Relaxed structures: F-43m ZnTe(110) on P4/nmm LaCuOSe(100)

4 cells of ZnTe(110) on 3 of LaCuOSe(100), with [1-10] along [001]; the film is strained by +1.7% and −0.4% in the plane and −0.1% along its normal. The learned potential PET-MAD placed the film on the substrate, for up to three pairs of terminations. DFT then relaxed up to 6 Å on each side of the interface, with the rest of the substrate held and the rest of the film rigid, and the same atoms of each slab alone.

The interface (27 Cu, 27 La, 27 O, 27 Se, 36 Te and 36 Zn atoms), relaxed in r2SCAN+rVV10:
180
Lattice="0 8.7482 0 -12.1277 0 0 0 0 50.4" pbc="T T F"
Se -10.101 7.376 7.119
Se -6.059 7.376 7.119
Se -2.016 7.376 7.119
O -12.126 3.959 7.183
O -8.083 3.959 7.183
O -4.041 3.959 7.183
La -10.105 2.94 7.362
La -6.062 2.94 7.362
La -2.02 2.94 7.362
Cu -12.121 8.452 7.711
Cu -8.078 8.452 7.711
Cu -4.035 8.452 7.711
La -8.084 5.516 9.049
La -4.042 5.516 9.049
La 0.001 5.516 9.049
O -10.106 4.322 9.148
O -6.063 4.322 9.148
O -2.021 4.322 9.148
Cu -10.1 8.581 9.306
Cu -6.057 8.581 9.306
Cu -2.015 8.581 9.306
Se -12.123 1.455 9.356
Se -8.08 1.455 9.356
Se -4.037 1.455 9.356
O -8.084 4.395 11.198
O -4.042 4.395 11.198
O 0.001 4.395 11.198
La -10.106 3.161 11.277
La -6.063 3.161 11.277
La -2.021 3.161 11.277
Se -10.103 7.193 11.28
Se -6.061 7.193 11.28
Se -2.018 7.193 11.28
Cu -12.123 8.653 11.3
Cu -8.08 8.653 11.3
Cu -4.038 8.653 11.3
Cu -10.106 0 13.261
Cu -6.064 0 13.261
Cu -2.021 0 13.261
Se -8.085 1.47 13.261
Se -4.043 1.47 13.261
Se 0 1.47 13.261
O -10.106 4.374 13.261
O -6.064 4.374 13.261
O -2.021 4.374 13.261
La -8.085 5.61 13.261
La -4.043 5.61 13.261
La 0 5.61 13.261
Cu -8.085 0 15.282
Cu -4.043 0 15.282
Cu 0 0 15.282
La -10.106 3.139 15.282
La -6.064 3.139 15.282
La -2.021 3.139 15.282
O -8.085 4.374 15.282
O -4.043 4.374 15.282
O 0 4.374 15.282
Se -10.106 7.278 15.282
Se -6.064 7.278 15.282
Se -2.021 7.278 15.282
Cu -10.106 0 17.304
Cu -6.064 0 17.304
Cu -2.021 0 17.304
Se -8.085 1.47 17.304
Se -4.043 1.47 17.304
Se 0 1.47 17.304
O -10.106 4.374 17.304
O -6.064 4.374 17.304
O -2.021 4.374 17.304
La -8.085 5.61 17.304
La -4.043 5.61 17.304
La 0 5.61 17.304
La -10.106 3.14 19.312
La -6.075 3.139 19.308
La -2.025 3.141 19.296
O -8.086 4.381 19.34
O -4.053 4.379 19.341
O -0.002 4.376 19.329
Se -10.114 7.233 19.25
Se -2.013 7.246 19.315
Cu -8.106 8.725 19.327
Cu -4.03 8.698 19.264
Se -6.072 7.268 19.366
Cu -12.114 8.733 19.353
Cu -2.055 0.005 21.233
Cu -10.072 8.657 21.205
Se -4.094 1.413 21.315
Se -8.102 1.505 21.318
Se -0.009 1.585 21.262
O -2.04 4.349 21.344
O -10.106 4.329 21.379
O -6.069 4.337 21.366
La -12.126 5.539 21.436
La -8.096 5.555 21.446
La -4.056 5.564 21.422
Cu -6.131 8.666 21.4
Cu -0.015 8.498 22.716
Cu -8.137 8.465 22.962
Cu -4.095 8.537 23.139
La -2.047 3.079 23.247
O -4.065 4.091 23.222
Se -10.191 7.29 23.234
La -6.049 3.066 23.28
O -8.024 4.118 23.335
La -10.113 3.193 23.389
O -0.054 4.113 23.386
Se -1.981 7.342 23.365
Se -6.143 7.352 23.656
Zn -7.636 7.47 25.716
Te -9.143 1.027 25.875
Te -3.445 1.122 25.851
Zn -2.055 7.548 25.886
Te -9.325 5.392 25.998
Te -3.506 5.37 26.049
Zn -8.153 3.258 26.731
Zn -2.256 3.28 26.788
Te -0.277 7.648 27.935
Zn -10.769 0.975 28.012
Zn -10.816 5.542 28.105
Te -6.305 7.608 28.083
Zn -4.79 0.997 28.155
Te -0.099 3.235 28.156
Te -6.169 3.249 28.327
Zn -4.748 5.507 28.301
Zn -1.656 7.642 30.22
Te -9.331 1.035 30.256
Te -3.207 1.042 30.274
Zn -7.862 3.234 30.348
Zn -1.701 3.223 30.291
Te -9.319 5.453 30.293
Zn -7.792 7.625 30.269
Te -3.151 5.449 30.358
Zn -10.821 1.058 32.435
Zn -4.757 1.058 32.435
Te -6.257 3.246 32.434
Te -0.193 3.246 32.434
Zn -10.821 5.432 32.435
Zn -4.757 5.432 32.435
Te -6.257 7.62 32.434
Te -0.193 7.62 32.434
Te -9.289 1.059 34.584
Te -3.225 1.059 34.584
Zn -7.789 3.245 34.584
Zn -1.725 3.245 34.584
Te -9.289 5.433 34.584
Te -3.225 5.433 34.584
Zn -7.789 7.619 34.584
Zn -1.725 7.619 34.584
Zn -10.821 1.058 36.733
Zn -4.757 1.058 36.733
Te -6.257 3.246 36.733
Te -0.193 3.246 36.733
Zn -10.821 5.432 36.733
Zn -4.757 5.432 36.733
Te -6.257 7.62 36.733
Te -0.193 7.62 36.733
Te -9.303 1.065 38.894
Te -3.24 1.065 38.894
Zn -7.8 3.251 38.854
Zn -1.736 3.251 38.854
Te -9.303 5.44 38.894
Te -3.24 5.44 38.894
Zn -7.8 7.626 38.854
Zn -1.736 7.626 38.854
Te -6.251 3.259 40.998
Te -0.187 3.259 40.998
Te -6.251 7.633 40.998
Te -0.187 7.633 40.998
Zn -10.808 1.071 41.094
Zn -4.744 1.071 41.094
Zn -10.808 5.445 41.094
Zn -4.744 5.445 41.094
Zn -8.256 3.259 42.634
Zn -2.192 3.259 42.634
Zn -8.256 7.633 42.634
Zn -2.192 7.633 42.634
Te -9.452 1.073 43.346
Te -3.388 1.073 43.346
Te -9.452 5.447 43.346
Te -3.388 5.447 43.346

The strained slab of F-43m ZnTe(110) alone (36 Te and 36 Zn atoms), relaxed in r2SCAN+rVV10:
72
Lattice="0 8.7482 0 -12.1277 0 0 0 0 30.72" pbc="T T F"
Te -9.486 1.049 6.599
Te -3.422 1.047 6.598
Te -9.486 5.423 6.599
Te -3.423 5.422 6.599
Zn -8.293 3.236 7.312
Zn -2.23 3.234 7.311
Zn -8.292 7.611 7.311
Zn -2.228 7.607 7.311
Zn -10.843 1.048 8.851
Zn -4.78 1.048 8.852
Te -6.285 3.235 8.948
Te -0.223 3.235 8.947
Zn -10.843 5.421 8.851
Zn -4.78 5.421 8.85
Te -6.286 7.609 8.947
Te -0.221 7.609 8.947
Te -9.339 1.042 11.05
Te -3.275 5.416 11.049
Te -3.275 1.041 11.051
Zn -7.836 3.228 11.09
Zn -1.772 3.228 11.09
Te -9.339 5.417 11.05
Zn -7.836 7.602 11.09
Zn -1.772 7.602 11.09
Zn -10.854 1.034 13.211
Zn -4.791 1.034 13.211
Te -6.29 3.223 13.21
Te -0.226 3.223 13.21
Zn -10.854 5.409 13.211
Zn -4.791 5.409 13.211
Te -6.29 7.597 13.21
Te -0.226 7.597 13.21
Te -9.322 1.036 15.359
Te -3.258 1.036 15.359
Zn -7.822 3.222 15.36
Zn -1.759 3.222 15.36
Te -9.322 5.41 15.359
Te -3.258 5.41 15.359
Zn -7.822 7.596 15.36
Zn -1.759 7.596 15.36
Zn -10.854 1.034 17.509
Zn -4.791 1.034 17.509
Te -6.29 3.223 17.509
Te -0.226 3.223 17.509
Zn -10.854 5.409 17.509
Zn -4.791 5.409 17.509
Te -6.29 7.597 17.509
Te -0.226 7.597 17.509
Zn -7.833 3.228 19.63
Zn -1.769 3.228 19.63
Zn -7.833 7.602 19.63
Zn -1.769 7.602 19.63
Te -9.337 1.042 19.67
Te -3.273 1.042 19.67
Te -9.337 5.416 19.67
Te -3.273 5.416 19.67
Te -6.284 3.235 21.774
Te -0.22 3.235 21.774
Te -6.284 7.609 21.774
Te -0.22 7.609 21.774
Zn -10.841 1.047 21.87
Zn -4.778 1.047 21.87
Zn -10.841 5.421 21.87
Zn -4.778 5.421 21.87
Zn -8.289 3.235 23.41
Zn -2.225 3.235 23.41
Zn -8.289 7.609 23.41
Zn -2.225 7.609 23.41
Te -9.486 1.049 24.122
Te -3.422 1.049 24.122
Te -9.486 5.423 24.122
Te -3.422 5.423 24.122
